Relaxed crystal structures

Zr4C2ON (R-3m), relaxed in r2SCAN:
{"group": "R-3m", "cell": {"a": 3.285, "c": 32.376}, "sites": [["Zr", "6c", 0, 0, 0.1246], ["Zr", "6c", 0, 0, 0.3781], ["C", "6c", 0, 0, 0.2503], ["O", "3a", 0, 0, 0], ["N", "3b", 0, 0, 0.5]]}

Zr3CS4 (R-3m), relaxed in r2SCAN:
{"group": "R-3m", "cell": {"a": 3.559, "c": 44.881}, "sites": [["C", "3a", 0, 0, 0], ["Zr", "3b", 0, 0, 0.5], ["Zr", "6c", 0, 0, 0.3631], ["S", "6c", 0, 0, 0.2703], ["S", "6c", 0, 0, 0.1333]]}

Zr3PS4 (R-3m), relaxed in r2SCAN:
{"group": "R-3m", "cell": {"a": 3.692, "c": 45.851}, "sites": [["P", "3a", 0, 0, 0], ["Zr", "3b", 0, 0, 0.5], ["Zr", "6c", 0, 0, 0.3676], ["S", "6c", 0, 0, 0.2678], ["S", "6c", 0, 0, 0.1353]]}

Zr3PS4 (R-3m), relaxed in PBEsol:
{"group": "R-3m", "cell": {"a": 3.633, "c": 44.477}, "sites": [["P", "3a", 0, 0, 0], ["Zr", "3b", 0, 0, 0.5], ["Zr", "6c", 0, 0, 0.3683], ["S", "6c", 0, 0, 0.2657], ["S", "6c", 0, 0, 0.134]]}

Zr3NS4 (R-3m), relaxed in r2SCAN:
{"group": "R-3m", "cell": {"a": 3.524, "c": 44.892}, "sites": [["N", "3a", 0, 0, 0], ["Zr", "3b", 0, 0, 0.5], ["Zr", "6c", 0, 0, 0.3619], ["S", "6c", 0, 0, 0.271], ["S", "6c", 0, 0, 0.133]]}

HfZr2PS4 (R-3m), relaxed in r2SCAN:
{"group": "R-3m", "cell": {"a": 3.676, "c": 45.965}, "sites": [["P", "3a", 0, 0, 0], ["Hf", "3b", 0, 0, 0.5], ["Zr", "6c", 0, 0, 0.3676], ["S", "6c", 0, 0, 0.2677], ["S", "6c", 0, 0, 0.1358]]}

ScZr2PS4 (R-3m), relaxed in r2SCAN:
{"group": "R-3m", "cell": {"a": 3.7, "c": 43.684}, "sites": [["P", "3a", 0, 0, 0], ["Sc", "3b", 0, 0, 0.5], ["Zr", "6c", 0, 0, 0.3697], ["S", "6c", 0, 0, 0.2647], ["S", "6c", 0, 0, 0.1347]]}

Zr3SiS4 (R-3m), relaxed in r2SCAN:
{"group": "R-3m", "cell": {"a": 3.707, "c": 46.289}, "sites": [["Si", "3a", 0, 0, 0], ["Zr", "3b", 0, 0, 0.5], ["Zr", "6c", 0, 0, 0.3698], ["S", "6c", 0, 0, 0.2667], ["S", "6c", 0, 0, 0.1358]]}

Zr3PS4 (R-3m), relaxed in r2SCAN:
{"group": "R-3m", "cell": {"a": 3.634, "c": 46.985}, "sites": [["P", "3a", 0, 0, 0], ["Zr", "3b", 0, 0, 0.5], ["Zr", "6c", 0, 0, 0.3686], ["S", "6c", 0, 0, 0.0674], ["S", "6c", 0, 0, 0.1978]]}

Zr3AsS4 (R-3m), relaxed in r2SCAN:
{"group": "R-3m", "cell": {"a": 3.726, "c": 46.184}, "sites": [["As", "3a", 0, 0, 0], ["Zr", "3b", 0, 0, 0.5], ["Zr", "6c", 0, 0, 0.3693], ["S", "6c", 0, 0, 0.2669], ["S", "6c", 0, 0, 0.1359]]}

Zr3PS4 (P63/mmc), relaxed in r2SCAN:
{"group": "P6_3/mmc", "cell": {"a": 3.707, "c": 30.599}, "sites": [["Zr", "2a", 0, 0, 0], ["Zr", "4e", 0, 0, 0.1965], ["P", "2c", "1/3", "2/3", 0.25], ["S", "4f", "1/3", "2/3", 0.651], ["S", "4f", "1/3", "2/3", 0.0467]]}

Zr3PS4 (C2/m), relaxed in r2SCAN:
{"group": "C2/m", "cell": {"a": 12.686, "b": 3.665, "c": 9.193, "beta": 122.13}, "sites": [["P", "2a", 0, 0, 0], ["Zr", "2c", 0, 0, 0.5], ["Zr", "4i", 0.5885, 0, 0.9019], ["S", "4i", 0.5949, 0, 0.4095], ["S", "4i", 0.1932, 0, 0.8064]]}

Zr3PS4 (R-3m), relaxed in r2SCAN:
{"group": "R-3m", "cell": {"a": 3.705, "c": 91.428}, "sites": [["Zr", "3a", 0, 0, 0], ["Zr", "3b", 0, 0, 0.5], ["Zr", "6c", 0, 0, 0.3671], ["Zr", "6c", 0, 0, 0.4334], ["P", "6c", 0, 0, 0.3165], ["S", "6c", 0, 0, 0.0494], ["S", "6c", 0, 0, 0.2489], ["S", "6c", 0, 0, 0.1157], ["S", "6c", 0, 0, 0.1823]]}
